Relaxed structures: P42/mnm RuO2(101) on P-3m1 Nd2O2Se(0001)

4 cells of RuO2(101) on 7 of Nd2O2Se(0001), with [11-1] along [1-100]; the film is strained by +2.8% and −3.5% in the plane and +0.6% along its normal. The learned potential PET-MAD placed the film on the substrate, for up to three pairs of terminations. DFT then relaxed up to 6 Å on each side of the interface, with the rest of the substrate held and the rest of the film rigid, and the same atoms of each slab alone.

The interface (42 Nd, 122 O, 40 Ru and 21 Se atoms), relaxed in r2SCAN+rVV10:
225
Lattice="0 6.9119 0 -13.967 -3.4559 0 0 0 46.08" pbc="T T F"
O -9.978 -1.153 6.641
O -5.987 -1.153 6.641
O -11.973 2.302 6.641
O -7.982 2.302 6.641
O -3.992 2.302 6.641
O -0.001 2.302 6.641
O -1.997 5.758 6.641
Nd -11.974 -2.304 7.219
Nd -9.979 1.152 7.219
Nd -5.988 1.152 7.219
Nd -1.998 1.152 7.219
Nd -7.984 4.608 7.219
Nd -3.993 4.608 7.219
Nd -0.003 4.608 7.219
Se -11.973 0.004 9.322
Se -7.982 0.004 9.322
Se -3.991 0.004 9.322
Se -0.001 0.004 9.322
Se -9.977 3.459 9.322
Se -5.987 3.46 9.322
Se -1.996 3.459 9.322
Nd -9.976 -1.152 11.428
Nd -5.986 -1.152 11.428
Nd -11.972 2.304 11.428
Nd -7.981 2.304 11.428
Nd -3.991 2.304 11.428
Nd 0 2.304 11.428
Nd -1.995 5.76 11.428
O -11.972 -2.304 12.033
O -9.976 1.152 12.033
O -5.986 1.152 12.033
O -1.995 1.152 12.033
O -7.981 4.608 12.033
O -3.991 4.608 12.033
O 0 4.608 12.033
O -9.976 -1.152 13.797
O -5.986 -1.152 13.797
O -11.972 2.304 13.797
O -7.981 2.304 13.797
O -3.991 2.304 13.797
O 0 2.304 13.797
O -1.995 5.76 13.797
Nd -11.972 -2.304 14.402
Nd -9.976 1.152 14.402
Nd -5.986 1.152 14.402
Nd -1.995 1.152 14.402
Nd -7.981 4.608 14.402
Nd -3.991 4.608 14.402
Nd 0 4.608 14.402
Se -11.972 0 16.427
Se -7.981 0 16.427
Se -3.991 0 16.427
Se 0 0 16.427
Se -9.976 3.456 16.427
Se -5.986 3.456 16.427
Se -1.995 3.456 16.427
Nd -9.976 -1.152 18.451
Nd -5.986 -1.152 18.451
Nd -11.972 2.304 18.451
Nd -7.981 2.304 18.451
Nd -3.991 2.304 18.451
Nd 0 2.304 18.451
Nd -1.995 5.76 18.451
O -11.972 -2.304 19.056
O -9.976 1.152 19.056
O -5.986 1.152 19.056
O -1.995 1.152 19.056
O -7.981 4.608 19.056
O -3.991 4.608 19.056
O 0 4.608 19.056
O -9.976 -1.152 20.82
O -5.986 -1.152 20.82
O -11.972 2.304 20.82
O -7.981 2.304 20.82
O -3.991 2.304 20.82
O 0 2.304 20.82
O -1.995 5.76 20.82
Nd -11.973 -2.298 21.43
Nd -9.997 1.145 21.427
Nd -13.952 1.161 21.426
Nd -5.982 1.155 21.422
Nd -1.964 1.165 21.418
Nd -8.002 4.6 21.427
Nd -3.981 4.615 21.413
Se -13.915 -3.408 23.381
Se -11.931 -0.003 23.398
Se -2.048 3.558 23.406
Se -7.987 -0.035 23.504
Se -3.9 0.08 23.471
Se -9.979 3.35 23.523
Se -6.097 3.413 23.544
Nd -0.071 2.507 25.327
Nd -9.895 -1.27 25.448
Nd -5.757 -1.165 25.376
Nd -4.033 2.397 25.445
Nd -1.746 5.948 25.567
Nd -11.947 2.43 25.718
Nd -8.098 2.002 25.776
O -13.766 1.265 25.981
O -6.086 0.862 26.296
O -3.831 4.932 26.261
O -13.895 -2.987 26.403
O -11.096 0.321 26.401
O -2.069 2.555 26.442
O -8.667 4.125 26.461
O -11.521 -2.654 27.223
O -8.459 0 27.171
O -2.938 0.364 27.309
O -9.862 2.201 27.336
O -6.317 4.86 27.449
O -13.355 -0.571 27.582
O -4.66 2.556 27.629
O -1.535 4.959 27.663
Ru -6.673 -0.232 28.095
Ru -13.315 -2.296 28.186
Ru -10.207 0.48 28.159
Ru -13.736 1.157 28.151
Ru -2.884 2.089 28.239
Ru -9.801 3.924 28.194
Ru -3.225 5.583 28.23
Ru -6.276 3.213 28.316
O -11.852 1.155 28.924
O -10.217 -1.224 28.975
O -4.882 -0.541 28.952
O -6.822 1.469 28.985
O -1.161 1.827 29.016
O -13.789 2.987 29.004
O -8.117 3.736 29.023
O -3.229 3.87 29.1
O -7.399 -0.778 29.87
O -9.473 1.121 29.935
O -10.77 3.526 29.888
O -12.855 -1.568 29.986
O -3.783 1.74 29.987
O -0.346 4.305 29.99
O -2.524 6.247 29.963
O -5.88 3.741 30.097
Ru -4.223 0.062 30.748
Ru -7.703 0.978 30.716
Ru -11.182 1.831 30.711
Ru -0.705 6.079 30.741
Ru -11.082 -1.642 30.751
Ru -0.603 2.587 30.763
Ru -4.072 3.5 30.802
Ru -7.607 4.437 30.779
O -9.32 -1.791 31.534
O -11.475 0.115 31.547
O -5.899 0.801 31.519
O -12.869 2.525 31.523
O -0.99 0.92 31.566
O -7.976 2.72 31.57
O -2.319 3.331 31.562
O -4.466 5.277 31.581
O -11.9 -2.064 32.515
O -8.453 0.533 32.495
O -3.601 0.676 32.548
O -10.578 2.42 32.516
O -4.917 3.114 32.55
O -1.465 5.705 32.509
O -0.086 3.261 32.551
O -7.07 5.039 32.562
Ru -8.784 -1.169 33.32
Ru -12.275 -0.306 33.32
Ru -1.799 0.558 33.32
Ru -5.292 1.423 33.32
Ru -8.783 2.286 33.32
Ru -12.275 3.151 33.32
Ru -1.8 4.015 33.32
Ru -5.291 4.878 33.32
O -13.956 -2.968 34.078
O -10.464 -0.376 34.078
O -5.687 -0.268 34.099
O -12.671 1.46 34.099
O -6.972 2.216 34.078
O -2.196 2.324 34.099
O -9.179 4.052 34.099
O -3.48 4.808 34.078
O -13.064 -0.686 35.077
O -8.237 -0.532 35.107
O -2.589 0.178 35.077
O -9.572 1.906 35.077
O -4.745 2.06 35.107
O -11.729 3.788 35.107
O -6.081 4.498 35.077
O -1.254 4.652 35.107
Ru -13.4 -2.37 35.9
Ru -6.459 -0.675 35.88
Ru -9.908 0.221 35.9
Ru -13.443 1.053 35.88
Ru -2.967 1.917 35.88
Ru -6.417 2.813 35.9
Ru -9.951 3.645 35.88
Ru -2.925 5.405 35.9
O -4.654 -0.806 36.643
O -11.637 0.922 36.643
O -1.162 1.786 36.643
O -8.145 3.514 36.643
O -10.258 -1.497 36.675
O -6.766 1.095 36.675
O -13.749 2.823 36.675
O -3.274 3.687 36.675
O -7.272 -1.092 37.622
O -3.78 1.5 37.622
O -10.764 3.228 37.622
O -0.289 4.092 37.622
O -12.809 -1.736 37.679
O -9.318 0.856 37.679
O -5.826 3.448 37.679
O -2.334 6.04 37.679
Ru -10.971 -1.831 38.423
Ru -4.2 -0.218 38.416
Ru -7.479 0.761 38.423
Ru -11.183 1.51 38.416
Ru -0.708 2.374 38.416
Ru -3.987 3.353 38.423
Ru -7.691 4.102 38.416
Ru -0.496 5.945 38.423
O -9.271 -2.136 39.143
O -5.779 0.456 39.143
O -12.763 2.184 39.143
O -2.288 3.048 39.143
O -11.248 -0.159 39.201
O -0.773 0.705 39.201
O -7.756 2.433 39.201
O -4.264 5.025 39.201

The strained slab of P42/mnm RuO2(101) alone (80 O and 40 Ru atoms), relaxed in r2SCAN+rVV10:
120
Lattice="0 6.9119 0 -13.967 -3.4559 0 0 0 25.6" pbc="T T F"
O -13.272 -0.382 6.927
O -2.797 0.482 6.927
O -9.78 2.21 6.927
O -6.288 4.802 6.927
O -11.75 -2.721 6.984
O -8.258 -0.128 6.983
O -4.767 2.463 6.983
O -1.275 5.055 6.983
Ru -13.327 -2.045 7.71
Ru -6.568 -0.443 7.704
Ru -9.835 0.547 7.71
Ru -13.551 1.284 7.704
Ru -3.076 2.148 7.704
Ru -6.343 3.139 7.709
Ru -10.06 3.876 7.704
Ru -2.852 5.731 7.71
O -10.264 -1.173 8.497
O -4.732 -0.532 8.451
O -11.716 1.196 8.451
O -6.772 1.419 8.497
O -1.24 2.061 8.451
O -13.755 3.147 8.498
O -8.224 3.787 8.451
O -3.28 4.011 8.497
O -7.316 -0.752 9.444
O -3.824 1.84 9.444
O -10.808 3.568 9.444
O -0.332 4.432 9.444
O -12.901 -1.425 9.476
O -2.425 -0.56 9.476
O -9.409 1.168 9.476
O -5.917 3.76 9.476
Ru -11.103 -1.579 10.236
Ru -4.147 0.123 10.226
Ru -7.611 1.013 10.236
Ru -11.131 1.851 10.226
Ru -0.656 2.715 10.226
Ru -4.119 3.605 10.236
Ru -7.639 4.443 10.226
Ru -0.627 6.197 10.236
O -9.333 -1.737 11.022
O -5.841 0.855 11.022
O -12.824 2.583 11.022
O -2.349 3.447 11.022
O -11.453 0.168 11.052
O -0.978 1.032 11.052
O -7.961 2.76 11.052
O -4.469 5.352 11.052
O -11.903 -1.996 12.003
O -8.411 0.596 12.003
O -3.572 0.752 12.031
O -10.556 2.48 12.031
O -4.919 3.188 12.003
O -0.081 3.344 12.03
O -7.064 5.071 12.031
O -1.428 5.78 12.004
Ru -8.769 -1.1 12.806
Ru -12.26 -0.237 12.806
Ru -1.785 0.627 12.806
Ru -5.277 1.492 12.806
Ru -8.768 2.355 12.806
Ru -12.261 3.22 12.806
Ru -1.786 4.084 12.806
Ru -5.276 4.947 12.806
O -13.941 -2.9 13.563
O -10.449 -0.308 13.563
O -5.672 -0.2 13.585
O -12.656 1.528 13.585
O -6.957 2.284 13.563
O -2.181 2.392 13.585
O -9.164 4.12 13.585
O -3.466 4.876 13.563
O -13.049 -0.617 14.562
O -8.222 -0.463 14.593
O -2.574 0.247 14.562
O -9.558 1.975 14.562
O -4.731 2.129 14.593
O -11.714 3.857 14.593
O -6.066 4.566 14.562
O -1.239 4.721 14.593
Ru -13.385 -2.302 15.385
Ru -6.444 -0.606 15.365
Ru -9.893 0.29 15.385
Ru -13.428 1.122 15.365
Ru -2.953 1.985 15.365
Ru -6.402 2.882 15.385
Ru -9.936 3.713 15.365
Ru -2.91 5.474 15.385
O -4.639 -0.738 16.129
O -11.622 0.99 16.129
O -1.147 1.854 16.129
O -8.131 3.582 16.129
O -10.243 -1.429 16.161
O -6.751 1.163 16.161
O -13.735 2.891 16.161
O -3.259 3.755 16.161
O -7.257 -1.024 17.108
O -3.766 1.568 17.108
O -10.749 3.296 17.108
O -0.274 4.16 17.108
O -12.795 -1.667 17.164
O -9.303 0.925 17.164
O -5.811 3.517 17.164
O -2.319 6.109 17.164
Ru -10.956 -1.763 17.908
Ru -4.185 -0.15 17.901
Ru -7.464 0.829 17.908
Ru -11.168 1.578 17.901
Ru -0.693 2.442 17.901
Ru -3.973 3.421 17.908
Ru -7.677 4.17 17.901
Ru -0.481 6.013 17.908
O -9.256 -2.068 18.628
O -5.764 0.524 18.628
O -12.748 2.252 18.628
O -2.273 3.116 18.628
O -11.233 -0.09 18.687
O -0.758 0.774 18.687
O -7.742 2.502 18.687
O -4.25 5.094 18.687
